Relaxed structures from a DFT study of interstitial P at the Σ7 (321)[-111] symmetric tilt grain boundary in bcc W; one P atom per 0.38 nm² of boundary, pulled along its normal at 0 K with the lateral lattice held, 60-site bicrystal 5.5 Å across at its narrowest with boundaries 13 Å apart

They can include metastable forms, forms that only their symmetry keeps from distorting, and reference structures, such as a clean host or a free molecule. Many lattices were held, and may come from another functional. Learned potentials proposed many of the starting structures, and made any amorphous part.

A periodic cell (2 P and 60 W atoms), relaxed in RPBE with the lattice held, which leaves a tensile stress of 13.2 GPa along z:
62
Lattice="5.5404 0 0 1.8468 6.9101 0 0 0 27.8108" pbc="T T T"
W 3.241 1.204 0.643
W 0.427 1.158 0.715
W 2.423 3.789 1.533
W 5.114 3.778 1.493
W 4.186 6.214 2.371
W 6.936 6.19 2.387
W 1.436 1.768 3.296
W 4.205 1.773 3.288
W 6.049 4.235 4.145
W 3.283 4.243 4.164
W 2.356 6.701 5.038
W 5.127 6.703 5.03
W 2.358 2.268 5.912
W 5.126 2.265 5.908
W 1.438 4.732 6.793
W 4.21 4.729 6.793
W 1.44 0.302 7.677
W 4.205 0.304 7.679
W 3.302 2.763 8.57
W 6.077 2.759 8.561
W 2.361 5.243 9.412
W 5.124 5.227 9.404
W 5.132 0.807 10.334
W 2.361 0.775 10.359
W 1.487 3.222 11.141
W 4.209 3.235 11.208
W 3.243 5.712 11.988
W 6.012 5.764 11.987
W 0.524 1.218 13.175
W 3.303 1.234 13.171
P 6.109 3.731 13.404
W 4.14 5.699 14.549
W 6.954 5.745 14.621
W 2.267 3.126 15.398
W 4.958 3.114 15.439
W 0.445 0.713 16.292
W 3.195 0.689 16.276
W 3.176 5.13 17.194
W 5.945 5.135 17.202
W 1.333 2.668 18.05
W 4.099 2.66 18.07
W 2.254 0.201 18.935
W 5.025 0.202 18.943
W 2.255 4.638 19.813
W 5.023 4.635 19.818
W 3.171 2.174 20.699
W 5.943 2.171 20.698
W 3.176 6.599 21.584
W 5.942 6.601 21.583
W 1.304 4.144 22.466
W 4.08 4.14 22.476
W 2.257 1.676 23.309
W 5.021 1.66 23.317
W 2.249 6.097 24.24
W 5.02 6.128 24.265
W 5.894 3.682 25.046
W 3.173 3.668 25.114
W 1.369 1.14 25.892
W 4.138 1.192 25.893
W 4.078 5.669 27.077
W 6.858 5.685 27.081
P 1.268 3.173 27.31

A periodic cell (2 P and 60 W atoms), relaxed in RPBE with the lattice held, which leaves a tensile stress of 21.4 GPa along z:
62
Lattice="5.5404 0 0 1.8468 6.9101 0 0 0 28.5979" pbc="T T T"
W 0.398 1.106 0.74
W 3.209 1.127 0.665
W 2.367 3.721 1.602
W 5.064 3.703 1.604
W 6.895 6.145 2.479
W 4.142 6.164 2.459
W 1.403 1.721 3.404
W 4.169 1.725 3.4
W 3.24 4.195 4.298
W 6.009 4.191 4.285
W 2.321 6.654 5.188
W 5.092 6.655 5.183
W 2.325 2.224 6.081
W 5.093 2.222 6.081
W 1.41 4.691 6.987
W 4.181 4.688 6.987
W 1.412 0.261 7.887
W 4.176 0.264 7.891
W 3.271 2.725 8.8
W 6.051 2.72 8.786
W 2.334 5.208 9.664
W 5.103 5.192 9.656
W 2.334 0.736 10.633
W 5.109 0.762 10.599
W 1.445 3.2 11.438
W 4.183 3.207 11.448
W 3.246 5.687 12.317
W 6 5.73 12.328
W 0.508 1.219 13.506
W 3.317 1.214 13.5
P 6.267 3.715 13.829
W 4.167 5.781 14.964
W 6.978 5.803 15.039
W 2.311 3.206 15.903
W 5.009 3.188 15.901
W 3.234 0.744 16.758
W 0.481 0.764 16.777
W 3.207 5.183 17.698
W 5.973 5.187 17.703
W 1.367 2.718 18.584
W 4.135 2.714 18.596
W 2.284 0.254 19.482
W 5.055 0.254 19.487
W 2.283 4.687 20.379
W 5.05 4.684 20.38
W 3.195 2.22 21.286
W 5.966 2.218 21.286
W 3.2 6.644 22.19
W 5.964 6.647 22.186
W 1.324 4.189 23.084
W 4.105 4.183 23.099
W 2.273 1.716 23.955
W 5.042 1.701 23.963
W 2.267 6.147 24.898
W 5.042 6.173 24.932
W 3.193 3.701 25.747
W 5.931 3.708 25.737
W 1.376 1.178 26.628
W 4.129 1.222 26.616
W 4.058 5.694 27.798
W 6.869 5.69 27.806
P 1.106 3.194 28.128

A periodic cell (2 P and 60 W atoms), relaxed in RPBE with the lattice held, which leaves a tensile stress of 26.7 GPa along z:
62
Lattice="5.5404 0 0 1.8468 6.9101 0 0 0 29.385" pbc="T T T"
W 0.375 1.021 0.749
W 3.185 1.015 0.694
W 2.314 3.593 1.742
W 5.03 3.557 1.762
W 4.107 6.072 2.549
W 6.859 6.067 2.583
W 1.38 1.621 3.526
W 4.142 1.628 3.521
W 5.973 4.099 4.436
W 3.206 4.098 4.451
W 2.292 6.559 5.344
W 5.062 6.558 5.345
W 2.301 2.135 6.254
W 5.07 2.131 6.259
W 1.388 4.603 7.183
W 4.159 4.601 7.182
W 1.391 0.174 8.096
W 4.156 0.178 8.1
W 3.249 2.641 9.024
W 6.034 2.635 9.009
W 2.315 5.125 9.908
W 5.09 5.111 9.9
W 5.094 0.675 10.844
W 2.319 0.656 10.886
W 1.422 3.134 11.742
W 4.172 3.133 11.687
W 3.247 5.621 12.615
W 5.997 5.65 12.648
W 3.33 1.128 13.711
W 0.509 1.186 13.734
P 6.331 3.687 14.27
W 4.188 5.898 15.387
W 6.998 5.892 15.442
W 5.059 3.32 16.435
W 2.343 3.355 16.454
W 3.266 0.841 17.242
W 0.514 0.846 17.276
W 3.23 5.284 18.214
W 5.993 5.291 18.219
W 1.399 2.813 19.128
W 4.166 2.814 19.144
W 2.311 0.355 20.037
W 5.08 0.353 20.037
W 5.071 4.778 20.947
W 2.302 4.781 20.952
W 3.213 2.311 21.874
W 5.984 2.309 21.876
W 3.217 6.735 22.792
W 5.981 6.739 22.789
W 1.338 4.277 23.702
W 4.123 4.272 23.716
W 2.283 1.801 24.592
W 5.057 1.788 24.6
W 2.278 6.237 25.537
W 5.054 6.257 25.579
W 3.2 3.779 26.379
W 5.95 3.778 26.434
W 1.375 1.262 27.341
W 4.125 1.292 27.307
W 6.863 5.726 28.427
W 4.042 5.785 28.403
P 1.039 3.227 28.963

A periodic cell (2 P and 60 W atoms), relaxed in RPBE with the lattice held, which leaves a tensile stress of 27.8 GPa along z:
62
Lattice="5.5404 0 0 1.8468 6.9101 0 0 0 29.7786" pbc="T T T"
W 3.186 0.929 0.74
W 0.375 0.957 0.757
W 2.29 3.489 1.849
W 5.013 3.452 1.869
W 4.091 6 2.619
W 6.846 5.999 2.657
W 1.369 1.537 3.606
W 4.132 1.545 3.6
W 3.191 4.017 4.548
W 5.956 4.021 4.53
W 2.279 6.479 5.436
W 5.047 6.477 5.439
W 2.291 2.056 6.351
W 5.061 2.053 6.358
W 1.377 4.526 7.286
W 4.148 4.524 7.286
W 1.38 0.094 8.202
W 4.146 0.099 8.205
W 3.239 2.565 9.132
W 6.026 2.558 9.122
W 2.307 5.049 10.027
W 5.084 5.035 10.017
W 2.314 0.583 11.001
W 5.087 0.599 10.955
W 4.173 3.063 11.806
W 1.417 3.066 11.883
W 3.241 5.561 12.736
W 5.995 5.573 12.797
W 3.329 1.046 13.758
W 0.509 1.136 13.81
P 6.339 3.661 14.508
W 4.187 5.983 15.629
W 6.998 5.955 15.646
W 5.084 3.423 16.739
W 2.359 3.46 16.758
W 0.527 0.913 17.546
W 3.281 0.911 17.509
W 3.241 5.367 18.489
W 6.004 5.375 18.496
W 1.417 2.891 19.42
W 4.182 2.895 19.437
W 2.326 0.435 20.328
W 5.094 0.433 20.325
W 2.313 4.86 21.247
W 5.082 4.856 21.241
W 3.225 2.389 22.175
W 5.996 2.386 22.176
W 3.228 6.813 23.095
W 5.993 6.818 23.092
W 4.134 4.347 24.022
W 1.347 4.354 24.011
W 2.289 1.877 24.907
W 5.066 1.863 24.917
W 2.286 6.313 25.845
W 5.059 6.33 25.891
W 3.2 3.849 26.696
W 5.956 3.846 26.773
W 4.132 1.351 27.625
W 1.379 1.339 27.687
W 4.044 5.866 28.649
W 6.865 5.776 28.701
P 1.033 3.251 29.397
